Relaxed surfaces of CuInSe2 (Pbam)

Miller indices refer to the conventional cell with roughly a = 42.3 Å, b = 6.7 Å, c = 4.1 Å. A slab's termination, or an adsorbate's site, needn't be the most stable one. Unless it was free, the lattice is the bulk crystal's, which may come from another functional.

A (210) slab (48 Cu, 48 In and 96 Se atoms), relaxed in r2SCAN+rVV10 with the first 74 atoms held:
192
Lattice="8.1938 0 0 0 44.3877 0 0 0 27.3572" pbc="T T F"
Se 0 13.928 11.349
Se 4.097 13.928 11.349
Cu 0 43.884 11.309
Cu 4.097 43.884 11.309
In 2.048 37.583 11.646
In 6.145 37.583 11.646
Se 2.048 0.585 11.866
Se 6.145 0.585 11.866
Se 2.048 22.824 12.007
Se 6.145 22.824 12.007
In 2.048 25.427 11.983
In 6.145 25.427 11.983
Se 2.048 10.789 12.136
Se 6.145 10.789 12.136
In 2.048 8.185 12.176
In 6.145 8.185 12.176
Se 2.048 33.036 12.302
Se 6.145 33.036 12.302
In 2.048 18.187 12.549
In 6.145 18.187 12.549
Cu 0 34.225 12.726
Cu 4.097 34.225 12.726
Se 0 41.875 12.855
Se 4.097 41.875 12.855
Se 0 19.724 12.989
Se 4.097 19.724 12.989
Cu 0 22.257 13.09
Cu 4.097 22.257 13.09
Cu 0 4.81 13.239
Cu 4.097 4.81 13.239
Se 0 29.352 13.266
Se 4.097 29.352 13.266
Se 0 7.226 13.479
Se 4.097 7.226 13.479
Cu 0 14.828 13.583
Cu 4.097 14.828 13.583
In 2.048 30.887 13.775
In 6.145 30.887 13.775
Se 2.048 16.021 14.002
Se 6.145 16.021 14.002
In 2.048 40.875 14.103
In 6.145 40.875 14.103
Se 2.048 38.267 14.169
Se 6.145 38.267 14.169
In 2.048 1.472 14.336
In 6.145 1.472 14.336
Se 2.048 4.08 14.271
Se 6.145 4.08 14.271
Se 2.048 26.327 14.437
Se 6.145 26.327 14.437
In 2.048 11.46 14.665
In 6.145 11.46 14.665
Cu 0 27.519 14.857
Cu 4.097 27.519 14.857
Se 0 35.122 14.961
Se 4.097 35.122 14.961
Se 0 12.995 15.173
Se 4.097 12.995 15.173
Cu 0 37.537 15.2
Cu 4.097 37.537 15.2
Cu 0 20.09 15.349
Cu 4.097 20.09 15.349
Se 0 22.624 15.45
Se 4.097 22.624 15.45
Se 0 0.472 15.584
Se 4.097 0.472 15.584
Cu 0 8.122 15.713
Cu 4.097 8.122 15.713
In 2.048 24.161 15.891
In 6.145 24.161 15.891
Se 2.048 31.558 16.303
Se 6.145 31.558 16.303
In 2.048 34.162 16.263
In 6.145 34.162 16.263
In 6.15 9.155 7.247
Se 2.047 14.202 7.492
Se 6.143 14.228 7.482
Se 2.158 35.935 7.566
Se 6.042 35.931 7.572
Cu 4.098 13.169 7.832
Cu 8.187 13.17 7.832
Se 2.046 2.016 7.905
Se 6.147 2.017 7.914
Se 2.048 24.386 8.048
In 1.378 38.266 7.972
In 6.813 38.265 7.974
Se 6.143 24.39 8.059
Se 4.1 32.978 8.545
Se 0.003 33.077 8.551
Cu 0.006 35.512 8.607
Se 4.334 10.988 8.674
Se 7.964 10.988 8.676
Se 4.097 20.731 8.741
Se 8.192 20.731 8.739
Cu 4.097 35.357 8.801
In 2.017 44.108 8.83
In 2.052 9.976 8.922
Cu 0.001 25.016 8.909
Cu 4.093 25.019 8.913
In 6.141 44.115 8.857
Se 4.08 42.588 9.072
Se 8.178 42.561 9.11
In 2.047 22.192 9.38
In 6.145 22.192 9.386
Se 2.05 7.42 9.624
Se 6.147 7.536 9.647
Cu 4.098 18.646 9.728
Cu 8.192 18.646 9.726
Se 2.048 29.481 9.785
Se 6.151 29.481 9.786
In 2.033 32.035 9.783
In 6.166 32.035 9.782
Cu 4.148 6.399 9.908
Cu 8.146 6.398 9.908
In 2.048 14.84 9.962
In 6.145 14.834 9.962
Se 2.048 17.507 10.032
Se 6.145 17.504 10.033
Se 2.067 39.682 10.142
Se 6.111 39.68 10.129
In 2.052 2.794 10.335
In 6.148 2.813 10.337
Se 0.002 26.486 10.76
Se 4.095 26.489 10.763
Cu 0.003 28.989 10.835
Cu 4.098 28.995 10.832
Cu 8.184 40.649 10.8
Cu 4.091 40.758 10.776
Se 0.011 4.291 10.92
Se 4.091 4.291 10.919
Cu 4.105 11.508 11.023
Cu 8.185 11.509 11.024
Se 0.003 36.058 11.117
Se 4.096 36.051 11.159
Se 2.049 9.317 16.149
Se 6.146 9.329 16.155
Se 2.05 19.465 16.342
Se 6.147 19.549 16.407
In 2.061 16.735 16.522
In 6.161 16.803 16.521
Se 2.095 41.578 16.594
Se 6.164 41.792 16.596
In 2.051 4.472 16.922
In 6.148 4.261 16.974
Se 4.159 6.014 17.025
Se 8.137 6.015 17.025
Se 7.913 28.345 17.126
Se 4.221 28.296 17.161
Cu 0.054 42.895 17.171
Cu 4.088 42.917 17.178
In 2.244 39.065 17.298
Cu 3.991 30.697 17.495
Cu 8.13 30.735 17.476
Cu 0.006 13.557 17.563
Cu 4.103 13.559 17.563
Se 4.545 38.076 17.605
Se 8.144 38.058 17.618
In 1.954 27.332 17.662
Se 0.005 16.043 17.88
Se 4.117 16.047 17.879
Cu 0.08 1.162 17.962
Cu 4.037 1.165 17.96
Se 2.057 2.45 18.425
In 6.335 21.108 18.431
Se 6.023 24.743 18.415
Cu 0.228 35.898 18.398
Cu 4.297 35.92 18.394
Se 6.155 2.224 18.486
Cu 4.126 7.666 18.539
Cu 8.173 7.667 18.539
In 2.25 20.696 18.536
Se 1.846 24.799 18.466
In 2.053 10.441 18.603
In 6.149 10.442 18.606
Se 2.054 12.984 18.6
Se 6.151 12.982 18.599
Cu 7.923 23.42 18.734
Cu 3.902 23.676 18.764
Se 2.273 34.815 18.86
Se 6.363 34.79 18.854
In 6.351 40.231 18.929
In 6.55 32.227 19.203
In 2.453 32.252 19.223
Se 0.866 43.667 19.242
In 6.122 27.57 19.322
Se 3.265 43.677 19.252
Se 0.006 9.441 19.916
Se 4.099 9.439 19.916
Se 0.23 21.465 19.932
Se 4.222 21.604 19.862
Se 0.414 30.884 19.945
Se 4.495 30.888 19.952

A (221) slab (48 Cu, 48 In and 96 Se atoms), relaxed in r2SCAN+rVV10 with the first 70 atoms held:
192
Lattice="10.603 0 0 -4.2709 42.6166 0 0 0 24.8013" pbc="T T F"
Se -0.645 38.451 10.452
Se -2.1 28.08 10.644
Cu 5.857 2.07 10.704
Se -0.108 8.826 10.721
Cu 2.588 34.976 10.739
In 1.028 24.342 10.77
Se 4.665 41.031 10.78
Se 1.593 19.709 10.893
Se 3.2 30.113 10.892
In 6.314 26.718 11.043
Cu -2.711 37.363 11.035
Cu 0.502 6.523 11.185
In 2.08 17.167 11.178
Se 5.194 13.773 11.329
Se 6.8 24.177 11.327
Se 3.728 2.855 11.441
Cu 5.805 8.91 11.481
In 7.365 19.544 11.45
Se -2.102 35.06 11.5
Cu 2.536 41.816 11.516
Se -0.11 15.806 11.577
Se 1.49 26.759 11.634
In 1.014 31.343 11.613
Se 9.038 5.435 11.768
Se 3.201 37.093 11.752
Cu 4.671 23.237 11.852
In 6.315 33.692 11.902
In 9.501 2.88 12.021
Cu 0.504 13.507 12.046
Se 5.22 20.79 12.224
Se 6.792 31.145 12.174
In 4.215 5.251 12.333
Se 3.737 9.821 12.307
Cu 5.803 15.895 12.337
Se -2.128 42.085 12.332
Se 7.355 1.484 12.47
Cu -0.576 27.674 12.464
Se 1.491 33.748 12.494
In 1.012 38.317 12.469
Se 9.038 12.423 12.627
Se 0.007 22.779 12.578
Cu 4.724 30.062 12.755
In 6.33 40.688 12.78
In 9.515 9.877 12.9
Cu 0.556 20.332 12.95
Se 2.026 6.476 13.05
Se -3.811 38.134 13.033
In 4.214 12.225 13.188
Se 3.737 16.809 13.167
Se 5.337 27.763 13.224
Cu 2.691 1.752 13.285
Se 7.329 8.508 13.301
Cu -0.578 34.658 13.32
In -2.138 24.025 13.351
Se 1.499 40.714 13.361
Se -1.573 19.392 13.474
Se 0.034 29.796 13.472
In 3.148 26.401 13.623
Cu 4.726 37.046 13.616
Cu 7.939 6.206 13.766
In -1.086 16.85 13.759
Se 2.028 13.456 13.91
Se 3.634 23.86 13.908
Se 0.562 2.537 14.021
In 4.199 19.226 14.031
Cu 2.639 8.593 14.062
Se 5.335 34.743 14.081
Cu -0.63 41.499 14.097
Se 7.327 15.488 14.158
Se 5.872 5.117 14.349
Se 6.639 23.425 7.106
Se 8.817 0.101 7.171
Se -2.348 35.409 7.302
Se 4.831 13.252 7.358
Se -0.599 17.311 7.623
Se 1.209 28.365 7.624
Se 8.57 6.945 7.798
In 0.392 14.33 7.762
Se 6.683 30.414 7.81
Se 2.492 38.925 7.783
Se -2.669 40.575 7.932
Se 4.725 20.093 7.997
Se 3.043 9.235 8.13
In 2.601 41.487 8.138
In 4.93 10.966 8.248
In -2.467 37.94 8.211
Cu 6.646 21.376 8.37
Cu 5.709 28.479 8.384
Se 8.309 14.209 8.628
In 4.856 24.277 8.599
Cu 0.287 30.152 8.616
Cu 6.396 34.949 8.608
Cu 8.62 1.934 8.68
Se -0.584 24.489 8.714
Se 1.438 35.291 8.681
Cu 5.823 41.389 8.657
Se 6.665 3.157 8.752
In -0.512 27.028 8.893
Cu 0.942 37.55 8.942
Se 1.412 6.003 8.968
Se 3.095 16.114 9.046
In 4.967 17.865 9.102
Cu 8.612 8.671 9.237
In -0.392 19.134 9.24
Cu 7.735 23.745 9.177
Se 4.422 26.815 9.2
Cu 3.393 7.195 9.274
In -0.855 34.399 9.259
Cu 3.749 13.687 9.378
In 4.967 31.312 9.436
In 7.511 5.435 9.528
Se 6.026 37.181 9.466
Cu -1.507 16.283 9.581
Se -2.044 21.094 9.738
Se 6.914 10.228 9.799
Cu 2.206 28.14 9.786
Se -0.848 31.726 9.758
Se 4.716 33.858 9.808
Se 0.908 42.464 9.8
Se 0.037 1.799 9.934
In 4.003 38.686 9.874
In 1.707 3.763 10.001
Se 1.598 12.819 10.039
Se 3.146 22.964 9.989
Cu -2.988 30.386 10.044
In -1.261 41.016 10.099
Cu 3.925 20.486 10.197
In 2.042 10.304 10.296
Se 5.316 6.745 10.523
In 7.475 12.722 10.48
Se 6.971 17.128 10.594
Se -1.744 26.44 14.208
In -2.248 30.847 14.321
Se -0.089 36.824 14.279
In 3.185 33.265 14.505
Cu 1.303 23.082 14.605
In 6.489 2.552 14.703
Cu 8.215 13.182 14.757
Se 2.081 20.605 14.812
Se 3.629 30.75 14.762
In 3.521 39.805 14.801
In 1.224 4.883 14.928
Se 5.19 41.77 14.867
Se 4.319 1.105 15.001
Se 0.511 9.71 14.993
Se 6.075 11.842 15.044
Cu 3.021 15.428 15.015
Se -1.687 33.34 15.003
Se 7.272 22.475 15.063
Cu 6.734 27.286 15.22
Se 9.804 6.387 15.335
In -2.284 38.133 15.273
In 0.26 12.257 15.365
Cu 1.478 29.882 15.423
In 6.082 9.17 15.543
Cu 1.834 36.373 15.528
Se 0.805 16.754 15.602
Cu 8.095 19.824 15.624
In 5.619 24.434 15.562
Cu -3.385 34.897 15.564
In 0.261 25.704 15.699
Se 2.132 27.454 15.756
Se 3.815 37.566 15.833
Cu 4.285 6.019 15.859
In 5.74 16.54 15.908
Se -1.438 40.412 16.049
Cu 10.007 2.18 16.144
Se 3.789 8.277 16.121
Se 5.811 19.079 16.088
Cu -3.393 41.634 16.121
Cu 9.435 8.62 16.193
Cu 4.941 13.416 16.186
In 0.371 19.292 16.202
Se 7.521 29.36 16.173
Cu -0.482 15.09 16.417
Cu -1.419 22.192 16.431
In 7.695 5.629 16.59
In 0.298 32.602 16.554
In 2.626 2.081 16.663
Se 2.184 34.334 16.671
Se 0.502 23.475 16.804
Se 7.896 2.993 16.87
Se 2.735 4.643 17.018
Se 9.147 13.154 16.991
In 4.836 29.238 17.039
Se -3.343 36.623 17.004
Se 4.019 15.204 17.178
Se 5.826 26.257 17.179
Se 0.396 30.317 17.444
Se 7.575 8.159 17.499
Se 0.681 0.851 17.63
Se -1.412 20.143 17.696

A (121) slab (48 Cu, 48 In and 96 Se atoms), relaxed in r2SCAN+rVV10 with the first 72 atoms held:
192
Lattice="10.603 0 0 3.166 42.3779 0 0 0 24.8625" pbc="T T F"
Se 11.063 30.519 10.337
In 10.601 40.081 10.361
Cu 8.942 22.605 10.497
Se 5.762 33.136 10.498
Se 4.161 15.171 10.675
Cu 4.772 5.882 10.85
Cu 3.695 27.072 10.838
Se 11.063 37.547 10.769
Se 5.77 40.142 10.939
Cu 10.076 8.283 11
Se 9.491 20.186 11.017
Cu 8.994 29.473 10.983
Se 4.278 22.192 11.25
Se 7.999 2.236 11.328
Cu 4.775 12.905 11.284
Cu 3.693 34.095 11.267
Cu 10.074 15.306 11.429
Cu 8.997 36.496 11.417
Se 2.706 4.831 11.498
Se 9.608 27.207 11.592
Cu 3.641 40.97 11.626
Se 4.304 29.251 11.715
Se 8.008 9.242 11.769
Cu 4.827 19.772 11.77
In 3.168 2.297 11.906
Se 2.706 11.859 11.93
In 2.133 23.483 11.946
Se 9.606 34.226 12.021
In 8.486 4.683 12.073
In 7.418 25.872 12.073
Se 4.306 36.27 12.149
Se 8.008 16.27 12.201
Se 1.023 0.93 12.439
In 3.183 9.334 12.357
Se 2.698 18.866 12.351
In 12.721 30.523 12.361
Se 9.58 41.288 12.424
In 8.485 11.696 12.502
Se 7.905 23.352 12.512
In 7.42 32.884 12.506
Se 6.297 5.949 12.714
Se 2.595 25.949 12.661
Se 0.997 7.993 12.841
In 3.185 16.347 12.79
In 12.72 37.536 12.79
In 8.47 18.735 12.917
Se 7.897 30.359 12.932
In 7.435 39.922 12.956
Se 6.299 12.968 13.147
Cu 5.776 22.446 13.092
Se 2.595 32.976 13.093
Cu 6.962 1.248 13.236
Se 11.598 15.012 13.271
Cu 1.606 5.722 13.445
Cu 11.132 26.912 13.433
Se 7.897 37.387 13.364
Se 13.207 39.982 13.534
Cu 6.91 8.123 13.595
Se 6.325 20.026 13.613
Cu 5.828 29.313 13.578
Se 11.715 22.033 13.845
Se 4.833 2.077 13.924
Cu 1.609 12.746 13.879
Cu 11.13 33.936 13.863
Cu 6.908 15.147 14.024
Cu 5.831 36.337 14.013
Se 10.143 4.672 14.094
Se 6.442 27.047 14.187
Se 4.841 9.082 14.364
Cu 1.661 19.613 14.365
In 10.605 2.137 14.502
Se 10.143 11.699 14.525
Se 5.48 41.631 7.1
Se 3.9 22.866 7.421
Se 9.306 27.406 7.403
Se 2.421 6.11 7.542
In 4.268 33.648 7.51
Se 3.553 30.903 7.622
Se 7.618 8.535 7.682
Se 1.351 13.397 7.753
Se 9.106 32.732 7.769
Se 7.308 15.282 7.877
In 9.711 37.434 7.869
Se 1.59 20.117 8.15
In 9.197 30.046 8.099
Se 3.764 37.753 8.132
In 9.785 14.777 8.334
Se 7.784 22.603 8.426
Se 8.991 40.087 8.356
In 3.753 40.317 8.355
Se 0.399 2.417 8.516
Cu 2.292 1.06 8.614
In 4.053 20.572 8.615
Cu 1.832 22.516 8.573
Se 5.71 5.272 8.687
Cu 7.651 6.587 8.815
Cu 7.444 27.095 8.752
Se 2.494 27.24 8.8
Cu 2.288 7.922 8.875
Cu 12.68 29.536 8.856
Cu 6.864 41.01 8.917
Cu 7.466 33.881 9.005
Se 11.032 9.319 9.066
Cu 12.526 36.715 9.141
Se 5.593 12.023 9.217
Cu 7.556 13.27 9.233
Cu 2.409 14.827 9.221
In 1.177 4.734 9.268
In 5.591 23.557 9.283
Se 12.823 34.39 9.346
In 10.787 26.386 9.367
Se 7.607 36.254 9.411
Se 7.126 29.364 9.451
In 6.412 9.646 9.607
Cu 7.638 20.593 9.572
Se 11.284 16.437 9.673
Se 5.877 19.065 9.699
In 4.972 30.769 9.702
In 6.008 3.067 9.821
In 1.126 11.661 9.789
Se 4.304 1.102 9.883
Se 11.016 23.734 9.936
In 10.64 33.131 9.854
Se 12.698 41.552 9.864
Se 5.792 26.036 10.037
In 6.43 16.412 10.077
Se 9.534 6.049 10.152
In 5.464 37.565 10.156
Se 4.194 8.201 10.287
In 11.605 18.911 10.335
Cu 10.282 1.59 10.568
Se 9.526 13.049 10.6
Se 11.68 29.17 14.263
Cu 10.924 40.629 14.294
In 9.601 23.307 14.527
Se 6.409 34.017 14.575
In 5.139 4.653 14.707
Se 11.672 36.169 14.711
Se 4.811 16.182 14.826
In 4.173 25.806 14.786
Se 10.19 18.484 14.926
Se 8.508 0.666 14.998
In 10.566 9.088 15.009
In 4.595 39.152 15.042
Se 6.299 41.117 14.98
In 9.477 30.557 15.074
In 5.631 11.449 15.16
Se 4.726 23.153 15.163
Se 9.922 25.781 15.189
Cu 2.965 21.626 15.29
In 4.191 32.573 15.255
Se 3.477 12.854 15.411
Se 2.996 5.965 15.452
Se 8.383 7.828 15.516
In 10.419 15.832 15.496
In 5.012 18.661 15.58
Cu 8.194 27.391 15.641
Cu 3.047 28.948 15.629
Se 5.01 30.195 15.645
In 9.426 37.485 15.594
Cu 8.68 5.504 15.721
Se 10.174 32.899 15.796
Cu 3.739 1.209 15.945
Cu 3.137 8.338 15.857
Cu 8.526 12.682 16.006
Cu 8.315 34.297 15.987
Cu 2.952 35.631 16.048
Se 8.109 14.978 16.062
Cu 3.159 15.124 16.11
In 6.55 21.646 16.248
Se 4.893 36.946 16.176
Cu 8.311 41.158 16.248
Cu 8.771 19.703 16.289
Se 10.204 39.802 16.346
Se 2.819 19.616 16.436
In 6.85 1.902 16.508
Se 1.612 2.131 16.506
In 11.421 27.442 16.529
Se 6.839 4.466 16.731
Se 9.013 22.102 16.713
In 1.406 12.173 16.764
In 0.892 4.785 16.993
Se 3.295 26.936 16.985
Se 1.497 9.486 17.094
Se 9.252 28.821 17.109
Se 7.05 11.315 17.241
Se 2.985 33.684 17.18
Se 8.182 36.108 17.32
In 6.335 8.57 17.353
Se 6.703 19.352 17.441
Se 1.297 14.812 17.459
Se 5.123 0.588 17.763
